Relaxed structures: Pm-3m ScPd3(100) on Fm-3m NaI(100)

5 cells of ScPd3(100) on 4 of NaI(100), with [02-1] along [011]; the film is strained by +1.8% and +1.8% in the plane and −1.8% along its normal. The learned potential PET-MAD placed the film on the substrate, for up to three pairs of terminations. DFT then relaxed up to 6 Å on each side of the interface, with the rest of the substrate held and the rest of the film rigid, and the same atoms of each slab alone.

The interface (24 I, 24 Na, 45 Pd and 15 Sc atoms), relaxed in r2SCAN+rVV10:
108
Lattice="9.0239 0 0 0 9.0239 0 0 0 43.2" pbc="T T F"
I 0.006 4.511 7.534
I 4.518 4.511 7.534
I 0.006 9.023 7.534
I 4.518 9.023 7.534
Na 2.263 2.256 7.707
Na 6.775 2.256 7.707
Na 2.263 6.768 7.707
Na 6.775 6.768 7.707
Na 0.012 0.005 10.743
Na 4.524 0.005 10.743
Na 0.012 4.517 10.743
Na 4.524 4.517 10.743
I 2.259 2.257 10.809
I 6.771 2.257 10.809
I 2.259 6.769 10.809
I 6.771 6.769 10.809
I 0 0 13.966
I 4.512 0 13.966
Na 2.256 2.256 13.966
Na 6.768 2.256 13.966
I 0 4.512 13.966
I 4.512 4.512 13.966
Na 2.256 6.768 13.966
Na 6.768 6.768 13.966
Na 0 0 17.157
Na 4.512 0 17.157
I 2.256 2.256 17.157
I 6.768 2.256 17.157
Na 0 4.512 17.157
Na 4.512 4.512 17.157
I 2.256 6.768 17.157
I 6.768 6.768 17.157
I 0.001 0.001 20.317
Na 2.256 2.26 20.346
Na 6.771 2.255 20.346
I 4.514 4.512 20.317
Na 2.255 6.767 20.345
Na 6.768 6.768 20.346
I 4.512 0.002 20.408
I -0.001 4.512 20.38
Na 4.522 4.51 23.422
Na 0.011 9.021 23.422
I 6.839 2.233 23.585
I 2.275 2.327 23.583
Na 9.021 4.517 23.648
I 6.749 6.709 23.579
I 2.197 6.783 23.577
Na 4.508 0.002 23.684
Pd 0.834 2.652 26.028
Pd 7.153 3.67 26.028
Pd 1.851 5.357 26.03
Pd 8.171 6.374 26.03
Pd 6.271 0.916 26.062
Pd 3.587 1.768 26.061
Pd 5.419 7.255 26.061
Pd 2.734 8.108 26.06
Pd 9.014 0.001 26.236
Pd 4.502 4.513 26.237
Sc 1.837 0.903 27.947
Sc 5.406 2.666 27.947
Sc 9.014 4.513 27.923
Sc 3.599 6.36 27.947
Sc 7.167 8.12 27.948
Pd 4.502 0.001 27.961
Pd 8.11 1.87 27.982
Pd 2.633 3.607 27.982
Pd 6.371 5.417 27.982
Pd 0.895 7.157 27.982
Pd 9.014 0.001 29.869
Pd 6.313 0.898 29.9
Pd 3.605 1.811 29.9
Pd 0.889 2.704 29.916
Pd 7.206 3.614 29.916
Pd 4.502 4.512 29.869
Pd 1.799 5.411 29.915
Pd 8.116 6.321 29.916
Pd 5.4 7.214 29.9
Pd 2.692 8.127 29.9
Pd 4.503 0.002 31.823
Sc 1.795 0.902 31.798
Pd 8.112 1.807 31.823
Sc 5.405 2.706 31.798
Pd 2.698 3.611 31.823
Sc 9.014 4.511 31.798
Pd 6.308 5.416 31.823
Sc 3.6 6.316 31.798
Pd 0.893 7.221 31.823
Sc 7.209 8.121 31.798
Pd 9.015 0.001 33.783
Pd 6.307 0.902 33.783
Pd 3.6 1.805 33.783
Pd 0.893 2.707 33.783
Pd 7.21 3.61 33.783
Pd 4.503 4.511 33.783
Pd 1.795 5.415 33.783
Pd 8.112 6.316 33.783
Pd 5.405 7.22 33.783
Pd 2.698 8.121 33.783
Sc 1.796 0.9 35.642
Sc 5.406 2.705 35.642
Sc 9.015 4.51 35.642
Sc 3.601 6.314 35.642
Sc 7.21 8.119 35.642
Pd 8.11 1.804 35.663
Pd 2.695 3.608 35.663
Pd 6.305 5.413 35.663
Pd 0.89 7.218 35.663
Pd 4.5 9.023 35.663

The strained slab of Pm-3m ScPd3(100) alone (45 Pd and 15 Sc atoms), relaxed in r2SCAN+rVV10:
60
Lattice="9.0239 0 0 0 9.0239 0 0 0 23.04" pbc="T T F"
Pd 6.307 0.9 6.747
Pd 3.6 1.802 6.747
Pd 0.892 2.705 6.747
Pd 7.209 3.607 6.747
Pd 4.502 4.51 6.747
Pd 1.795 5.412 6.747
Pd 8.112 6.314 6.747
Pd 5.404 7.217 6.747
Pd 2.697 8.119 6.747
Pd 9.014 9.022 6.747
Sc 1.795 0.9 8.56
Pd 8.112 1.802 8.628
Sc 5.404 2.704 8.56
Pd 2.697 3.607 8.628
Sc 9.014 4.509 8.56
Pd 6.307 5.412 8.628
Sc 3.6 6.314 8.56
Pd 0.893 7.217 8.628
Sc 7.209 8.119 8.56
Pd 4.502 9.022 8.628
Pd 6.307 0.9 10.546
Pd 3.6 1.803 10.546
Pd 0.893 2.705 10.546
Pd 7.209 3.608 10.546
Pd 4.502 4.51 10.546
Pd 1.795 5.412 10.546
Pd 8.112 6.314 10.546
Pd 5.404 7.217 10.546
Pd 2.697 8.119 10.546
Pd 9.014 9.022 10.546
Sc 1.795 0.898 12.433
Sc 5.405 2.703 12.433
Sc 9.014 4.508 12.433
Sc 3.6 6.313 12.433
Sc 7.209 8.118 12.433
Pd 8.112 1.804 12.458
Pd 2.698 3.608 12.458
Pd 6.307 5.413 12.458
Pd 0.893 7.218 12.458
Pd 4.503 9.023 12.458
Pd 6.307 0.899 14.418
Pd 3.6 1.802 14.419
Pd 0.893 2.704 14.418
Pd 7.21 3.607 14.419
Pd 4.503 4.508 14.418
Pd 1.795 5.412 14.419
Pd 8.112 6.313 14.418
Pd 5.405 7.217 14.419
Pd 2.698 8.118 14.418
Pd 9.015 9.021 14.419
Sc 1.796 0.897 16.277
Pd 8.109 1.801 16.298
Sc 5.405 2.702 16.277
Pd 2.695 3.605 16.298
Sc 9.015 4.507 16.277
Pd 6.305 5.41 16.298
Sc 3.601 6.311 16.277
Pd 0.89 7.215 16.298
Sc 7.21 8.116 16.277
Pd 4.5 9.02 16.298

The interface (24 I, 24 Na, 45 Pd and 15 Sc atoms), relaxed in r2SCAN+rVV10:
108
Lattice="9.0239 0 0 0 9.0239 0 0 0 43.2" pbc="T T F"
I 0.006 4.511 7.416
I 4.518 4.511 7.416
I 0.006 9.023 7.416
I 4.518 9.023 7.416
Na 2.263 2.256 7.589
Na 6.775 2.256 7.589
Na 2.263 6.768 7.589
Na 6.775 6.768 7.589
Na 0.012 0.005 10.626
Na 4.524 0.005 10.626
Na 0.012 4.517 10.626
Na 4.524 4.517 10.626
I 2.259 2.257 10.692
I 6.771 2.257 10.692
I 2.259 6.769 10.692
I 6.771 6.769 10.692
I 0 0 13.849
I 4.512 0 13.849
Na 2.256 2.256 13.849
Na 6.768 2.256 13.849
I 0 4.512 13.849
I 4.512 4.512 13.849
Na 2.256 6.768 13.849
Na 6.768 6.768 13.849
Na 0 0 17.039
Na 4.512 0 17.039
I 2.256 2.256 17.039
I 6.768 2.256 17.039
Na 0 4.512 17.039
Na 4.512 4.512 17.039
I 2.256 6.768 17.039
I 6.768 6.768 17.039
I 0.01 4.512 20.124
Na 2.283 2.233 20.186
Na 6.754 2.247 20.205
Na 2.268 6.785 20.222
Na 6.769 6.772 20.22
I 4.517 4.523 20.257
I 0 9.021 20.252
I 4.527 9.008 20.262
Na 0.019 4.429 23.132
I 2.289 2.287 23.358
I 6.812 2.287 23.415
Na 4.545 0.003 23.526
Na 0.057 0.052 23.463
Na 4.522 4.544 23.475
I 2.197 6.736 23.478
I 6.863 6.722 23.474
Pd 8.261 1.921 26.132
Pd 6.37 5.526 26.111
Pd 0.991 7.438 26.124
Pd 2.875 3.777 26.17
Sc 1.991 1.077 26.307
Sc 5.544 2.763 26.325
Sc 3.704 6.539 26.333
Sc 7.237 8.252 26.334
Pd 4.613 0.139 26.399
Sc 0.116 4.67 26.485
Pd 0.109 0.147 28.078
Pd 1.013 2.84 28.098
Pd 7.315 3.76 28.093
Pd 4.633 4.66 28.091
Pd 1.929 5.574 28.105
Pd 8.227 6.484 28.093
Pd 6.473 1.058 28.161
Pd 3.713 1.992 28.167
Pd 5.535 7.319 28.165
Pd 2.77 8.264 28.166
Pd 4.624 0.148 30.079
Sc 1.901 1.05 30.147
Pd 8.244 1.959 30.086
Sc 5.524 2.868 30.149
Pd 2.811 3.77 30.086
Sc 0.109 4.658 30.131
Pd 6.437 5.551 30.087
Sc 3.723 6.452 30.149
Pd 1 7.362 30.086
Sc 7.343 8.274 30.148
Pd 0.11 0.147 32.009
Pd 6.428 1.052 32.009
Pd 3.72 1.952 32.009
Pd 1.013 2.857 32.009
Pd 7.329 3.757 32.009
Pd 4.623 4.662 32.009
Pd 1.915 5.562 32.009
Pd 8.232 6.466 32.009
Pd 5.524 7.367 32.009
Pd 2.818 8.271 32.009
Pd 4.623 0.149 33.927
Pd 8.233 1.954 33.927
Pd 2.818 3.758 33.927
Pd 6.428 5.563 33.927
Pd 1.014 7.368 33.927
Sc 1.918 1.051 34.006
Sc 5.528 2.855 34.006
Sc 0.113 4.66 34.006
Sc 3.723 6.465 34.006
Sc 7.332 8.27 34.006
Pd 0.11 0.147 35.809
Pd 6.429 1.05 35.809
Pd 3.72 1.952 35.809
Pd 1.015 2.855 35.809
Pd 7.33 3.757 35.809
Pd 4.624 4.66 35.809
Pd 1.915 5.561 35.809
Pd 8.234 6.464 35.809
Pd 5.525 7.366 35.809
Pd 2.82 8.269 35.809

The strained slab of Pm-3m ScPd3(100) alone (45 Pd and 15 Sc atoms), relaxed in r2SCAN+rVV10:
60
Lattice="9.0239 0 0 0 9.0239 0 0 0 23.04" pbc="T T F"
Pd 4.627 0.147 6.739
Pd 8.237 1.952 6.739
Pd 2.823 3.757 6.739
Pd 6.432 5.562 6.739
Pd 1.018 7.366 6.739
Sc 1.921 1.049 6.82
Sc 5.53 2.854 6.82
Sc 0.116 4.659 6.82
Sc 3.725 6.464 6.82
Sc 7.335 8.269 6.82
Pd 0.115 0.147 8.615
Pd 6.432 1.05 8.615
Pd 3.725 1.952 8.615
Pd 1.018 2.854 8.615
Pd 7.335 3.757 8.615
Pd 4.627 4.659 8.615
Pd 1.92 5.561 8.615
Pd 8.237 6.464 8.615
Pd 5.53 7.366 8.615
Pd 2.823 8.269 8.615
Pd 4.628 0.147 10.577
Sc 1.92 1.05 10.626
Pd 8.237 1.952 10.577
Sc 5.53 2.854 10.626
Pd 2.823 3.757 10.577
Sc 0.115 4.659 10.626
Pd 6.433 5.562 10.577
Sc 3.725 6.464 10.626
Pd 1.018 7.366 10.577
Sc 7.334 8.269 10.626
Pd 0.115 0.146 12.497
Pd 6.432 1.051 12.497
Pd 3.724 1.951 12.497
Pd 1.018 2.856 12.497
Pd 7.334 3.756 12.497
Pd 4.627 4.66 12.497
Pd 1.92 5.561 12.497
Pd 8.237 6.465 12.497
Pd 5.529 7.366 12.497
Pd 2.823 8.27 12.497
Pd 4.628 0.148 14.416
Pd 8.237 1.952 14.416
Pd 2.823 3.757 14.416
Pd 6.433 5.562 14.416
Pd 1.018 7.367 14.416
Sc 1.923 1.05 14.495
Sc 5.532 2.854 14.495
Sc 0.118 4.659 14.495
Sc 3.728 6.464 14.495
Sc 7.337 8.269 14.495
Pd 0.115 0.146 16.298
Pd 6.434 1.049 16.298
Pd 3.725 1.951 16.298
Pd 1.019 2.854 16.298
Pd 7.334 3.756 16.298
Pd 4.629 4.658 16.298
Pd 1.92 5.56 16.298
Pd 8.239 6.463 16.298
Pd 5.529 7.365 16.298
Pd 2.824 8.268 16.298
